Relaxed surfaces of Al2Si2O7 (C2/c)

Miller indices refer to the conventional cell with roughly a = 6.9 Å, b = 7.7 Å, c = 9.4 Å, beta = 111.5°. A slab's termination, or an adsorbate's site, needn't be the most stable one. Unless it was free, the lattice is the bulk crystal's, which may come from another functional.

A (11-1) slab (8 Al, 28 O and 8 Si atoms), relaxed in r2SCAN with the first 27 atoms held:
44
Lattice="5.1567 0 0 2.3219 9.1169 0 0 0 22.9285" pbc="T T F"
O 5.527 6.633 5.672
O 3.06 8.845 5.732
O 4.283 2.015 5.865
O 2.187 4.507 6.018
Al 4.359 7.806 6.207
Al 3.57 3.497 6.473
Si 6.183 5.472 6.639
Si 5.115 0.856 6.665
O 4.877 4.571 7.19
O 1.261 1.561 7.379
O 4.144 0.209 7.821
O 4.139 7.42 7.832
O 1.704 6.217 7.943
O 3.235 3 8.186
Si 1.863 2.243 8.689
Si 2.986 6.811 8.721
Al 4.443 4.029 9.089
O 0.862 3.321 9.292
Al 3.872 0.021 9.61
O 3.678 5.604 9.615
O 2.307 1.099 9.797
O 2.578 8.022 9.76
O 5.172 8.018 10.631
O 4.9 1.095 10.669
O 3.801 3.513 10.813
Al 3.606 9.096 10.819
O 6.616 5.796 11.137
Al 2.997 5.052 11.35
Si 4.501 2.309 11.685
Si 5.608 6.856 11.718
O 4.243 6.066 12.191
O 5.791 2.897 12.458
O 3.357 1.703 12.591
O 3.324 8.895 12.601
O 6.197 7.534 13.041
O 2.597 4.532 13.226
Si 2.347 8.241 13.75
Si 1.294 3.629 13.778
Al 3.915 5.608 13.924
Al 3.115 1.296 14.206
O 5.288 4.594 14.393
O 3.192 7.082 14.536
O 4.403 0.248 14.688
O 1.944 2.465 14.743

A (11-1) slab with H2O added as an adsorbate (8 Al, 2 H, 29 O and 8 Si atoms), relaxed in r2SCAN with the first 27 atoms held:
47
Lattice="5.1567 0 0 2.3219 9.1169 0 0 0 22.9285" pbc="T T F"
O 5.527 6.633 5.672
O 3.06 8.845 5.732
O 4.283 2.015 5.865
O 2.187 4.507 6.018
Al 4.359 7.806 6.207
Al 3.57 3.497 6.473
Si 6.183 5.472 6.639
Si 5.115 0.856 6.665
O 4.877 4.571 7.19
O 1.261 1.561 7.379
O 4.144 0.209 7.821
O 4.139 7.42 7.832
O 1.704 6.217 7.943
O 3.235 3 8.186
Si 1.863 2.243 8.689
Si 2.986 6.811 8.721
Al 4.443 4.029 9.089
O 0.862 3.321 9.292
Al 3.872 0.021 9.61
O 3.678 5.604 9.615
O 2.307 1.099 9.797
O 2.578 8.022 9.76
O 5.172 8.018 10.631
O 4.9 1.095 10.669
O 3.801 3.513 10.813
Al 3.606 9.096 10.819
O 6.616 5.796 11.137
Al 3.001 5.055 11.33
Si 4.474 2.29 11.721
Si 5.611 6.861 11.714
O 4.249 6.07 12.174
O 5.778 2.889 12.479
O 3.33 8.816 12.538
O 3.383 1.653 12.682
O 6.175 7.536 13.07
O 2.599 4.563 13.172
Si 2.366 8.231 13.696
Si 1.315 3.657 13.765
Al 3.925 5.579 13.884
Al 3.104 1.242 14.342
O 5.313 4.634 14.382
O 3.23 7.073 14.525
O 4.611 0.294 14.675
O 2.027 2.605 14.766
H 4.267 8.306 15.28
O 2.049 0.161 15.429
H 1.124 0.505 15.467

A (11-1) slab with NH3 added as an adsorbate (8 Al, 3 H, 1 N, 28 O and 8 Si atoms), relaxed in r2SCAN with the first 27 atoms held:
48
Lattice="5.1567 0 0 2.3219 9.1169 0 0 0 22.9285" pbc="T T F"
O 5.527 6.633 5.672
O 3.06 8.845 5.732
O 4.283 2.015 5.865
O 2.187 4.507 6.018
Al 4.359 7.806 6.207
Al 3.57 3.497 6.473
Si 6.183 5.472 6.639
Si 5.115 0.856 6.665
O 4.877 4.571 7.19
O 1.261 1.561 7.379
O 4.144 0.209 7.821
O 4.139 7.42 7.832
O 1.704 6.217 7.943
O 3.235 3 8.186
Si 1.863 2.243 8.689
Si 2.986 6.811 8.721
Al 4.443 4.029 9.089
O 0.862 3.321 9.292
Al 3.872 0.021 9.61
O 3.678 5.604 9.615
O 2.307 1.099 9.797
O 2.578 8.022 9.76
O 5.172 8.018 10.631
O 4.9 1.095 10.669
O 3.801 3.513 10.813
Al 3.606 9.096 10.819
O 6.616 5.796 11.137
Al 3 5.055 11.327
Si 4.464 2.287 11.72
Si 5.613 6.863 11.714
O 4.249 6.071 12.172
O 5.764 2.89 12.481
O 3.355 8.831 12.558
O 3.363 1.649 12.666
O 6.184 7.55 13.056
O 2.596 4.555 13.164
Si 2.373 8.236 13.706
Si 1.308 3.658 13.759
Al 3.916 5.578 13.875
Al 3.07 1.215 14.317
O 5.311 4.641 14.384
O 3.198 7.05 14.522
O 4.598 0.297 14.666
O 2.02 2.604 14.759
H 4.332 8.259 15.47
N 2.127 0.139 15.679
H 1.187 0.511 15.814
H 2.654 0.221 16.542

A (11-1) slab with NH3 added as an adsorbate (8 Al, 3 H, 1 N, 28 O and 8 Si atoms), relaxed in r2SCAN with the first 27 atoms held:
48
Lattice="5.1567 0 0 2.3219 9.1169 0 0 0 22.9285" pbc="T T F"
O 5.527 6.633 5.672
O 3.06 8.845 5.732
O 4.283 2.015 5.865
O 2.187 4.507 6.018
Al 4.359 7.806 6.207
Al 3.57 3.497 6.473
Si 6.183 5.472 6.639
Si 5.115 0.856 6.665
O 4.877 4.571 7.19
O 1.261 1.561 7.379
O 4.144 0.209 7.821
O 4.139 7.42 7.832
O 1.704 6.217 7.943
O 3.235 3 8.186
Si 1.863 2.243 8.689
Si 2.986 6.811 8.721
Al 4.443 4.029 9.089
O 0.862 3.321 9.292
Al 3.872 0.021 9.61
O 3.678 5.604 9.615
O 2.307 1.099 9.797
O 2.578 8.022 9.76
O 5.172 8.018 10.631
O 4.9 1.095 10.669
O 3.801 3.513 10.813
Al 3.606 9.096 10.819
O 6.616 5.796 11.137
Al 3.013 5.065 11.393
Si 4.45 2.303 11.682
Si 5.601 6.837 11.715
O 4.229 6.123 12.278
O 5.742 2.903 12.414
O 3.277 1.663 12.492
O 6.372 7.642 12.846
O 1.185 0.003 12.894
O 2.602 4.483 13.174
Si 1.271 3.602 13.718
Si 2.295 8.325 13.837
Al 2.63 0.957 13.886
Al 3.808 5.538 14.113
O 5.373 4.653 14.366
O 4.094 0.199 14.634
O 1.834 2.374 14.647
O 3.139 7.162 14.589
H 2.986 3.797 15.844
N 3.153 4.803 15.893
H 2.28 5.253 16.151
H 3.826 4.975 16.629
